Relaxed structures from a DFT study of Mo on Al's site at the coherent twin boundary on (111) in Al (Fm-3m)

They can include metastable forms, forms that only their symmetry keeps from distorting, and reference structures, such as a clean host or a free molecule. Many lattices were held, and may come from another functional. Learned potentials proposed many of the starting structures, and made any amorphous part.

A periodic cell with the fault and a point defect at one site (191 Al and 1 Mo atoms), relaxed in r2SCAN:
192
Lattice="8.4618 -4.8854 0 0 9.7708 0 0 0 36.9409" pbc="T T T"
Al 5.641 -3.257 2.262
Al 1.408 -0.811 2.273
Al 4.233 -0.811 2.273
Al 7.053 -0.815 2.27
Al 0.002 1.625 2.273
Al 2.821 1.628 2.297
Al 5.64 1.625 2.273
Al 1.414 4.072 2.273
Al 4.227 4.072 2.273
Al 7.05 4.07 2.27
Al 0 6.514 2.262
Al 2.821 6.516 2.27
Al 2.821 -1.62 4.57
Al 5.65 -1.633 4.571
Al 1.409 0.813 4.612
Al 4.232 0.813 4.612
Al 7.06 0.809 4.571
Al 0.007 3.253 4.57
Al 2.821 3.259 4.612
Al 5.634 3.253 4.57
Al 8.453 3.252 4.571
Al 1.411 5.71 4.571
Al 4.231 5.71 4.571
Al 7.043 5.694 4.571
Al 7.085 -2.467 6.882
Al 4.235 -2.401 6.882
Al 2.821 0.027 6.931
Al 5.693 -0.03 6.858
Al 1.434 2.429 6.931
Al 4.207 2.429 6.931
Al 7.017 2.418 6.882
Al 0.038 4.868 6.882
Al 2.821 4.946 6.858
Al 5.603 4.868 6.882
Al 8.41 4.855 6.858
Al 1.406 7.37 6.882
Al 5.641 -3.257 9.192
Al 1.407 -0.767 9.192
Al 4.234 -0.767 9.192
Al 7.055 -0.816 9.192
Al 0.039 1.602 9.192
Mo 2.821 1.628 9.192
Al 5.602 1.602 9.192
Al 1.453 4.05 9.192
Al 4.188 4.05 9.192
Al 7.048 4.069 9.192
Al 0 6.514 9.192
Al 2.821 6.518 9.192
Al 7.085 -2.467 11.502
Al 4.235 -2.401 11.502
Al 2.821 0.027 11.452
Al 5.693 -0.03 11.525
Al 1.434 2.429 11.452
Al 4.207 2.429 11.452
Al 7.017 2.418 11.502
Al 0.038 4.868 11.502
Al 2.821 4.946 11.525
Al 5.603 4.868 11.502
Al 8.41 4.855 11.525
Al 1.406 7.37 11.502
Al 2.821 -1.62 13.814
Al 5.65 -1.633 13.812
Al 1.409 0.813 13.772
Al 4.232 0.813 13.772
Al 7.06 0.809 13.812
Al 0.007 3.253 13.814
Al 2.821 3.259 13.772
Al 5.634 3.253 13.814
Al 8.453 3.252 13.812
Al 1.411 5.71 13.812
Al 4.231 5.71 13.812
Al 7.043 5.694 13.812
Al 5.641 -3.257 16.122
Al 1.408 -0.811 16.111
Al 4.233 -0.811 16.111
Al 7.053 -0.815 16.113
Al 0.002 1.625 16.111
Al 2.821 1.628 16.086
Al 5.64 1.625 16.111
Al 1.414 4.072 16.111
Al 4.227 4.072 16.111
Al 7.05 4.07 16.113
Al 0 6.514 16.122
Al 2.821 6.516 16.113
Al 4.231 -2.444 18.421
Al 7.051 -2.443 18.421
Al 2.821 0 18.418
Al 5.642 -0.001 18.423
Al 1.41 2.443 18.418
Al 4.231 2.443 18.418
Al 7.052 2.443 18.421
Al -0.001 4.886 18.421
Al 2.821 4.887 18.423
Al 5.642 4.886 18.421
Al 8.461 4.885 18.423
Al 1.41 7.327 18.421
Al 7.052 -4.071 20.724
Al 2.821 -1.628 20.723
Al 5.641 -1.628 20.724
Al 1.41 0.814 20.726
Al 4.232 0.814 20.726
Al 7.051 0.814 20.724
Al 0 3.257 20.723
Al 2.821 3.258 20.726
Al 5.641 3.257 20.723
Al 1.41 5.699 20.724
Al 4.231 5.699 20.724
Al 0 8.143 20.724
Al 5.641 -3.257 23.034
Al 8.46 -3.256 23.034
Al 4.231 -0.816 23.034
Al 7.052 -0.814 23.033
Al 2.821 1.628 23.035
Al 5.643 1.629 23.034
Al 1.409 4.072 23.034
Al 4.232 4.072 23.034
Al 7.051 4.071 23.033
Al 0 6.514 23.034
Al 2.821 6.514 23.033
Al 1.41 8.955 23.034
Al 4.231 -2.443 25.337
Al 7.051 -2.443 25.337
Al 2.821 -0.002 25.339
Al 5.642 -0.001 25.337
Al 1.409 2.444 25.339
Al 4.232 2.444 25.339
Al 7.052 2.443 25.337
Al 0 4.886 25.337
Al 2.821 4.887 25.337
Al 5.641 4.886 25.337
Al 8.461 4.885 25.337
Al 1.41 7.328 25.337
Al 7.05 -4.071 27.662
Al 5.642 -1.63 27.662
Al 8.459 -1.627 27.662
Al 1.409 0.813 27.662
Al 4.232 0.813 27.662
Al 7.053 0.814 27.662
Al 2.821 3.258 27.662
Al 5.644 3.258 27.662
Al 1.409 5.701 27.662
Al 4.232 5.701 27.662
Al 0 8.141 27.662
Al 2.821 8.139 27.662
Al 4.231 -2.443 29.987
Al 7.051 -2.443 29.987
Al 2.821 -0.002 29.985
Al 5.642 -0.001 29.987
Al 1.409 2.444 29.985
Al 4.232 2.444 29.985
Al 7.052 2.443 29.987
Al 0 4.886 29.987
Al 2.821 4.887 29.987
Al 5.641 4.886 29.987
Al 8.461 4.885 29.987
Al 1.41 7.328 29.987
Al 5.641 -3.257 32.29
Al 8.46 -3.256 32.291
Al 4.231 -0.816 32.291
Al 7.052 -0.814 32.291
Al 2.821 1.628 32.29
Al 5.643 1.629 32.291
Al 1.409 4.072 32.291
Al 4.232 4.072 32.291
Al 7.051 4.071 32.291
Al 0 6.514 32.29
Al 2.821 6.514 32.291
Al 1.41 8.955 32.291
Al 7.052 -4.071 34.6
Al 2.821 -1.628 34.601
Al 5.641 -1.628 34.6
Al 1.41 0.814 34.598
Al 4.232 0.814 34.598
Al 7.051 0.814 34.6
Al 0 3.257 34.601
Al 2.821 3.258 34.598
Al 5.641 3.257 34.601
Al 1.41 5.699 34.6
Al 4.231 5.699 34.6
Al 0 8.143 34.6
Al 4.231 -2.444 36.903
Al 7.051 -2.443 36.903
Al 2.821 0 36.906
Al 5.642 -0.001 36.901
Al 1.41 2.443 36.906
Al 4.231 2.443 36.906
Al 7.052 2.443 36.903
Al -0.001 4.886 36.903
Al 2.821 4.887 36.901
Al 5.642 4.886 36.903
Al 8.461 4.885 36.901
Al 1.41 7.327 36.903

A periodic cell with the fault and a point defect at one site (191 Al and 1 Mo atoms), relaxed in r2SCAN:
192
Lattice="8.4618 -4.8854 0 0 9.7708 0 0 0 36.9409" pbc="T T T"
Al 5.653 -3.264 2.268
Al 1.41 -0.814 2.312
Al 4.239 -0.822 2.269
Al 7.054 -0.803 2.269
Al 0 1.629 2.312
Al 2.809 1.622 2.268
Al 5.63 1.625 2.269
Al 1.408 4.082 2.269
Al 4.222 4.063 2.269
Al 7.051 4.071 2.312
Al 0 6.527 2.268
Al 2.832 6.51 2.269
Al 7.083 -4.089 4.629
Al 2.863 -1.653 4.568
Al 5.676 -1.647 4.581
Al 1.379 0.796 4.629
Al 4.198 0.793 4.581
Al 7.05 0.853 4.581
Al 2.786 3.239 4.581
Al 5.599 3.233 4.568
Al 0 3.306 4.568
Al 1.412 5.739 4.581
Al 4.264 5.679 4.581
Al 0 8.178 4.629
Al 7.078 -2.481 6.875
Al 4.234 -2.444 6.864
Mo 0 0 6.927
Al 2.774 -0.004 6.875
Al 5.641 0 6.869
Al 1.384 2.404 6.875
Al 4.228 2.441 6.864
Al 7.071 2.485 6.875
Al 0 4.889 6.864
Al 2.821 4.885 6.869
Al 5.688 4.881 6.875
Al 1.391 7.37 6.875
Al 5.587 -3.226 9.193
Al 1.396 -0.806 9.173
Al 4.206 -0.795 9.17
Al 7.047 -0.846 9.17
Al 0 1.612 9.173
Al 5.671 1.64 9.17
Al 2.875 1.66 9.193
Al 1.415 4.04 9.17
Al 4.256 4.091 9.17
Al 7.065 4.079 9.173
Al 0 6.451 9.193
Al 2.791 6.526 9.17
Al 4.223 -2.438 11.499
Al 7.048 -2.448 11.493
Al 0 0 11.498
Al 2.818 0.006 11.493
Al 5.641 0 11.487
Al 1.414 2.438 11.493
Al 4.239 2.447 11.499
Al 7.058 2.442 11.493
Al 0 4.876 11.499
Al 2.821 4.885 11.487
Al 5.644 4.891 11.493
Al 1.404 7.327 11.493
Al 7.047 -4.068 13.794
Al 2.82 -1.628 13.804
Al 5.638 -1.625 13.801
Al 1.415 0.817 13.794
Al 4.235 0.815 13.801
Al 7.05 0.81 13.801
Al 0 3.256 13.804
Al 2.823 3.26 13.801
Al 5.642 3.257 13.804
Al 1.412 5.696 13.801
Al 4.227 5.7 13.801
Al 0 8.137 13.794
Al 5.644 -3.258 16.111
Al 1.411 -0.815 16.106
Al 4.23 -0.816 16.113
Al 7.054 -0.814 16.113
Al 0 1.63 16.106
Al 2.818 1.627 16.111
Al 5.64 1.63 16.113
Al 1.408 4.072 16.113
Al 4.232 4.069 16.113
Al 7.05 4.071 16.106
Al 0 6.517 16.111
Al 2.822 6.516 16.113
Al 4.232 -2.443 18.417
Al 7.051 -2.439 18.416
Al 0 0 18.421
Al 2.824 -0.001 18.416
Al 5.641 0 18.42
Al 1.411 2.446 18.416
Al 4.23 2.442 18.417
Al 7.049 2.44 18.416
Al 0 4.886 18.417
Al 2.821 4.885 18.42
Al 5.638 4.884 18.416
Al 1.413 7.326 18.416
Al 7.05 -4.07 20.724
Al 2.821 -1.629 20.723
Al 5.641 -1.629 20.724
Al 1.412 0.815 20.724
Al 4.231 0.814 20.724
Al 7.052 0.814 20.724
Al 0 3.258 20.723
Al 2.82 3.257 20.724
Al 5.64 3.256 20.723
Al 1.41 5.7 20.724
Al 4.231 5.7 20.724
Al 0 8.14 20.724
Al 5.641 -3.257 23.036
Al 1.411 -0.814 23.034
Al 4.231 -0.814 23.034
Al 7.052 -0.814 23.034
Al 0 1.629 23.034
Al 2.821 1.629 23.036
Al 5.641 1.629 23.034
Al 1.41 4.071 23.034
Al 4.231 4.071 23.034
Al 7.051 4.071 23.034
Al 0 6.513 23.036
Al 2.821 6.514 23.034
Al 4.23 -2.442 25.339
Al 7.05 -2.442 25.339
Al 0 0 25.338
Al 2.821 0.001 25.339
Al 5.641 0 25.339
Al 1.411 2.443 25.339
Al 4.231 2.443 25.339
Al 7.052 2.442 25.339
Al 0 4.885 25.339
Al 2.821 4.885 25.339
Al 5.64 4.886 25.339
Al 1.41 7.327 25.339
Al 7.05 -4.07 27.662
Al 2.822 -1.629 27.664
Al 5.641 -1.628 27.665
Al 1.412 0.815 27.662
Al 4.231 0.814 27.665
Al 7.051 0.814 27.665
Al 0 3.258 27.664
Al 2.821 3.257 27.665
Al 5.64 3.256 27.664
Al 1.41 5.7 27.665
Al 4.231 5.7 27.665
Al 0 8.141 27.662
Al 4.231 -2.443 29.991
Al 7.05 -2.442 29.99
Al 0 0 29.988
Al 2.822 0.001 29.99
Al 5.641 0 29.99
Al 1.411 2.444 29.99
Al 4.23 2.442 29.991
Al 7.051 2.441 29.99
Al 0 4.886 29.991
Al 2.821 4.885 29.99
Al 5.64 4.886 29.99
Al 1.41 7.327 29.99
Al 5.641 -3.257 32.296
Al 1.411 -0.814 32.293
Al 4.231 -0.814 32.294
Al 7.051 -0.814 32.294
Al 0 1.629 32.293
Al 2.82 1.628 32.296
Al 5.641 1.629 32.294
Al 1.41 4.071 32.294
Al 4.231 4.071 32.294
Al 7.051 4.071 32.293
Al 0 6.514 32.296
Al 2.82 6.514 32.294
Al 7.052 -4.071 34.604
Al 2.822 -1.629 34.602
Al 5.641 -1.628 34.602
Al 1.41 0.814 34.604
Al 4.231 0.814 34.602
Al 7.051 0.814 34.602
Al 0 3.259 34.602
Al 2.82 3.257 34.602
Al 5.64 3.256 34.602
Al 1.411 5.7 34.602
Al 4.231 5.699 34.602
Al 0 8.143 34.604
Al 4.233 -2.444 36.908
Al 7.055 -2.442 36.91
Al 0 0 36.935
Al 2.82 -0.004 36.91
Al 5.641 0 36.899
Al 1.407 2.444 36.91
Al 4.228 2.441 36.908
Al 7.049 2.445 36.91
Al 0 4.888 36.908
Al 2.821 4.885 36.899
Al 5.642 4.882 36.91
Al 1.413 7.331 36.91

A periodic cell with the fault and a point defect at one site (191 Al and 1 Mo atoms), relaxed in r2SCAN:
192
Lattice="8.4618 -4.8854 0 0 9.7708 0 0 0 36.9409" pbc="T T T"
Al 1.41 -0.785 2.304
Al 4.28 -0.843 2.255
Al 7.088 -0.831 2.27
Al 0.025 1.614 2.304
Al 2.795 1.614 2.304
Al 5.608 1.605 2.27
Al 8.458 1.669 2.27
Al 7.002 4.043 2.255
Al 1.41 4.128 2.255
Al 4.194 4.054 2.27
Al 5.674 6.491 2.27
Al 2.824 6.554 2.27
Mo 1.41 0.814 4.547
Al 7.1 -4.071 4.568
Al 2.796 -1.586 4.568
Al 5.639 -1.627 4.57
Al 4.182 0.815 4.568
Al 7.051 0.814 4.57
Al 0.024 3.215 4.568
Al 2.797 3.215 4.568
Al 5.643 3.258 4.57
Al 1.41 5.698 4.57
Al 4.231 5.7 4.57
Al 0.025 8.184 4.568
Al 0.029 0.017 6.821
Al 2.792 0.017 6.821
Al 1.41 2.409 6.821
Al 7.005 -2.416 6.878
Al 5.607 0.025 6.864
Al 8.457 -0.042 6.864
Al 4.278 2.47 6.878
Al 7.09 2.46 6.864
Al 2.825 4.844 6.864
Al 5.675 4.91 6.864
Al 1.41 7.274 6.878
Al 4.193 7.345 6.864
Al 8.458 -3.255 9.149
Al 2.825 1.631 9.149
Al 1.41 8.952 9.149
Al 4.22 -0.808 9.192
Al 7.045 -0.807 9.191
Al 5.651 1.631 9.191
Al 8.459 1.619 9.191
Al 1.41 4.059 9.192
Al 4.238 4.078 9.191
Al 7.062 4.077 9.192
Al 2.823 6.504 9.191
Al 5.632 6.516 9.191
Al 4.232 -2.441 11.511
Al 7.054 -2.444 11.512
Al 0.004 0.002 11.492
Al 2.817 0.002 11.492
Al 5.64 -0.001 11.511
Al 1.41 2.438 11.492
Al 4.228 2.441 11.512
Al 7.051 2.444 11.511
Al 0.002 4.885 11.511
Al 2.819 4.885 11.511
Al 5.642 4.884 11.511
Al 1.41 7.331 11.512
Al 2.823 -1.628 13.807
Al 5.644 -1.63 13.809
Al 1.41 0.814 13.808
Al 4.232 0.812 13.807
Al 7.051 0.814 13.813
Al 0.002 3.259 13.807
Al 2.819 3.259 13.807
Al 5.639 3.256 13.809
Al 8.459 3.258 13.807
Al 1.41 5.702 13.809
Al 4.231 5.7 13.813
Al 7.051 5.697 13.807
Al 5.642 -3.258 16.118
Al 1.41 -0.814 16.117
Al 4.234 -0.816 16.118
Al 7.053 -0.814 16.118
Al 0 1.628 16.117
Al 2.82 1.628 16.117
Al 5.641 1.627 16.118
Al 1.41 4.074 16.118
Al 4.23 4.071 16.118
Al 7.049 4.07 16.118
Al -0.001 6.515 16.118
Al 2.821 6.515 16.118
Al 4.231 -2.443 18.424
Al 7.052 -2.443 18.423
Al 2.822 -0.001 18.422
Al 5.641 -0.001 18.424
Al 1.41 2.444 18.422
Al 4.231 2.443 18.423
Al 7.051 2.443 18.424
Al 0 4.886 18.424
Al 2.82 4.886 18.424
Al 5.641 4.885 18.424
Al 8.461 4.885 18.422
Al 1.41 7.328 18.423
Al 7.051 -4.07 20.73
Al 5.641 -1.628 20.73
Al 8.461 -1.629 20.73
Al 1.41 0.814 20.729
Al 4.231 0.816 20.73
Al 7.051 0.814 20.73
Al 2.822 3.256 20.73
Al 5.642 3.257 20.73
Al 1.41 5.699 20.73
Al 4.231 5.7 20.73
Al 0.001 8.142 20.73
Al 2.819 8.142 20.73
Al 5.642 -3.258 23.038
Al 1.41 -0.814 23.039
Al 4.232 -0.815 23.037
Al 7.052 -0.815 23.038
Al 0.001 1.628 23.039
Al 2.82 1.628 23.039
Al 5.64 1.628 23.038
Al 1.41 4.073 23.037
Al 4.23 4.071 23.038
Al 7.05 4.07 23.037
Al 0 6.515 23.038
Al 2.821 6.515 23.038
Al 4.231 -2.443 25.342
Al 7.051 -2.443 25.341
Al 2.822 -0.001 25.343
Al 5.641 0 25.342
Al 1.41 2.444 25.343
Al 4.231 2.443 25.341
Al 7.051 2.443 25.342
Al 0 4.886 25.342
Al 2.821 4.886 25.342
Al 5.641 4.885 25.342
Al 8.461 4.885 25.343
Al 1.41 7.328 25.341
Al 5.642 -1.629 27.666
Al 8.461 -1.627 27.666
Al 1.41 0.814 27.666
Al 4.233 0.814 27.666
Al 7.051 0.814 27.665
Al 2.821 3.259 27.666
Al 5.64 3.256 27.666
Al 8.461 3.255 27.666
Al 1.41 5.701 27.666
Al 4.231 5.7 27.665
Al 7.05 5.7 27.666
Al 2.822 8.141 27.666
Al 4.231 -2.443 29.99
Al 7.051 -2.442 29.991
Al 2.822 -0.001 29.988
Al 5.641 0 29.99
Al 1.41 2.444 29.988
Al 4.232 2.443 29.991
Al 7.052 2.443 29.99
Al 0 4.885 29.99
Al 2.821 4.885 29.99
Al 5.641 4.886 29.99
Al 8.461 4.885 29.988
Al 1.41 7.327 29.991
Al 5.641 -3.257 32.29
Al 1.41 -0.814 32.294
Al 4.233 -0.815 32.289
Al 7.052 -0.813 32.29
Al 0 1.628 32.294
Al 2.821 1.628 32.294
Al 5.642 1.628 32.29
Al 1.41 4.073 32.289
Al 4.231 4.072 32.29
Al 7.05 4.07 32.289
Al -0.001 6.514 32.29
Al 2.821 6.514 32.29
Al 2.823 -1.626 34.602
Al 5.643 -1.63 34.599
Al 1.41 0.814 34.628
Al 4.23 0.811 34.602
Al 7.051 0.814 34.591
Al 0.003 3.258 34.602
Al 2.817 3.258 34.602
Al 5.639 3.256 34.599
Al 8.459 3.259 34.602
Al 1.41 5.702 34.599
Al 4.231 5.7 34.591
Al 7.053 5.696 34.602
Al 4.244 -2.449 36.898
Al 7.06 -2.448 36.896
Al 2.826 -0.003 36.935
Al 5.653 -0.008 36.898
Al 1.41 2.449 36.935
Al 4.222 2.438 36.896
Al 7.039 2.437 36.898
Al 0.001 4.9 36.898
Al 2.819 4.9 36.898
Al 5.63 4.877 36.898
Al 8.457 4.882 36.935
Al 1.41 7.338 36.896

A periodic cell with the fault and a point defect at one site (191 Al and 1 Mo atoms), relaxed in r2SCAN:
192
Lattice="8.4618 -4.8854 0 0 9.7708 0 0 0 36.9409" pbc="T T T"
Al 2.821 0.029 0.001
Al 1.435 2.428 0.001
Al 4.206 2.428 0.001
Al 5.641 -3.257 2.261
Al 1.433 -0.774 2.262
Al 4.208 -0.774 2.262
Al 7.053 -0.815 2.262
Al 0.046 1.628 2.262
Mo 2.821 1.628 2.262
Al 5.595 1.628 2.262
Al 1.434 4.031 2.262
Al 4.208 4.031 2.262
Al 7.05 4.07 2.262
Al 0 6.514 2.261
Al 2.821 6.515 2.262
Al 1.437 0.829 4.523
Al 4.205 0.829 4.523
Al 2.821 3.227 4.523
Al 7.083 -4.048 4.56
Al 5.605 -1.613 4.56
Al 8.416 -1.602 4.575
Al 7.02 0.838 4.56
Al 5.687 3.284 4.575
Al 1.406 5.66 4.56
Al 4.235 5.66 4.56
Al 2.821 8.089 4.575
Al 0.036 8.158 4.56
Al 2.821 -0.005 6.83
Al 1.406 2.445 6.83
Al 4.235 2.445 6.83
Al 7.042 -2.434 6.87
Al 0.011 0.006 6.87
Al 5.63 0.006 6.87
Al 8.45 0.004 6.87
Al 7.061 2.451 6.87
Al 2.821 4.873 6.87
Al 5.653 4.89 6.87
Al 1.413 7.316 6.87
Al 4.228 7.316 6.87
Al 5.641 -3.257 9.195
Al 1.412 -0.815 9.185
Al 4.229 -0.815 9.185
Al 7.051 -0.814 9.188
Al 0 1.63 9.185
Al 2.821 1.628 9.161
Al 5.641 1.63 9.185
Al 1.409 4.07 9.185
Al 4.232 4.07 9.185
Al 7.052 4.071 9.188
Al 0 6.514 9.195
Al 2.821 6.513 9.188
Al 4.231 -2.443 11.512
Al 7.051 -2.442 11.512
Al -0.001 0 11.51
Al 2.821 0 11.509
Al 5.642 0 11.51
Al 1.41 2.443 11.509
Al 4.231 2.443 11.509
Al 7.052 2.443 11.512
Al -0.001 4.885 11.512
Al 2.821 4.886 11.51
Al 5.642 4.885 11.512
Al 1.411 7.328 11.512
Al 7.052 -4.071 13.812
Al 2.821 -1.628 13.811
Al 5.641 -1.628 13.812
Al 1.409 0.814 13.81
Al 4.232 0.814 13.81
Al 7.051 0.814 13.812
Al 0 3.257 13.811
Al 2.821 3.258 13.81
Al 5.641 3.257 13.811
Al 1.411 5.699 13.812
Al 4.23 5.699 13.812
Al 0 8.143 13.812
Al 5.641 -3.257 16.121
Al 8.46 -3.256 16.119
Al 4.231 -0.816 16.119
Al 7.051 -0.814 16.119
Al 2.821 1.628 16.119
Al 5.643 1.629 16.119
Al 1.409 4.072 16.119
Al 4.232 4.072 16.119
Al 7.052 4.071 16.119
Al 0 6.514 16.121
Al 2.821 6.514 16.119
Al 1.41 8.955 16.119
Al 4.231 -2.442 18.425
Al 7.052 -2.443 18.425
Al 0 0 18.425
Al 2.821 -0.001 18.425
Al 5.642 0 18.425
Al 1.41 2.443 18.425
Al 4.231 2.443 18.425
Al 7.051 2.443 18.425
Al 0.001 4.885 18.425
Al 2.821 4.886 18.425
Al 5.641 4.885 18.425
Al 1.411 7.329 18.425
Al 7.052 -4.071 20.73
Al 5.641 -1.628 20.73
Al 8.461 -1.628 20.732
Al 1.411 0.815 20.73
Al 4.23 0.815 20.73
Al 7.051 0.814 20.73
Al 2.821 3.256 20.73
Al 5.642 3.257 20.732
Al 1.41 5.699 20.73
Al 4.231 5.699 20.73
Al 0 8.143 20.73
Al 2.821 8.141 20.732
Al 5.641 -3.257 23.039
Al 1.41 -0.815 23.038
Al 4.231 -0.815 23.038
Al 7.051 -0.814 23.039
Al -0.001 1.628 23.038
Al 2.821 1.628 23.039
Al 5.642 1.628 23.038
Al 1.41 4.072 23.038
Al 4.231 4.072 23.038
Al 7.051 4.071 23.039
Al 0 6.514 23.039
Al 2.821 6.514 23.039
Al 4.23 -2.443 25.342
Al 7.052 -2.442 25.342
Al -0.001 0 25.344
Al 2.821 -0.001 25.342
Al 5.642 0 25.344
Al 1.409 2.443 25.342
Al 4.232 2.443 25.342
Al 7.051 2.443 25.342
Al 0 4.885 25.342
Al 2.821 4.886 25.344
Al 5.641 4.885 25.342
Al 1.411 7.328 25.342
Al 7.052 -4.071 27.666
Al 2.821 -1.629 27.668
Al 5.641 -1.628 27.666
Al 1.411 0.814 27.666
Al 4.231 0.814 27.666
Al 7.051 0.815 27.666
Al -0.001 3.257 27.668
Al 2.821 3.257 27.666
Al 5.642 3.257 27.668
Al 1.41 5.699 27.666
Al 4.231 5.699 27.666
Al 0 8.142 27.666
Al 4.232 -2.443 29.987
Al 7.051 -2.443 29.987
Al 2.821 -0.001 29.991
Al 5.642 -0.001 29.986
Al 1.409 2.443 29.991
Al 4.232 2.443 29.991
Al 7.052 2.442 29.987
Al 0 4.886 29.987
Al 2.821 4.887 29.986
Al 5.641 4.886 29.987
Al 8.461 4.885 29.986
Al 1.409 7.328 29.987
Al 5.641 -3.257 32.284
Al 1.408 -0.813 32.293
Al 4.233 -0.813 32.293
Al 7.054 -0.816 32.291
Al 0 1.626 32.293
Al 2.821 1.628 32.319
Al 5.642 1.626 32.293
Al 1.412 4.073 32.293
Al 4.229 4.073 32.293
Al 7.049 4.07 32.291
Al 0 6.514 32.284
Al 2.821 6.516 32.291
Al 2.821 -1.618 34.593
Al 5.654 -1.634 34.594
Al 1.406 0.812 34.634
Al 4.235 0.812 34.634
Al 7.062 0.806 34.594
Al 0.009 3.252 34.593
Al 2.821 3.262 34.634
Al 5.632 3.252 34.593
Al 8.449 3.252 34.594
Al 1.412 5.713 34.594
Al 4.229 5.713 34.594
Al 7.041 5.691 34.594
Al 7.084 -2.465 36.905
Al 4.234 -2.403 36.905
Al 5.688 -0.027 36.89
Al 7.019 2.42 36.905
Al 0.036 4.868 36.905
Al 2.821 4.939 36.89
Al 5.605 4.868 36.905
Al 8.415 4.859 36.89
Al 1.407 7.368 36.905
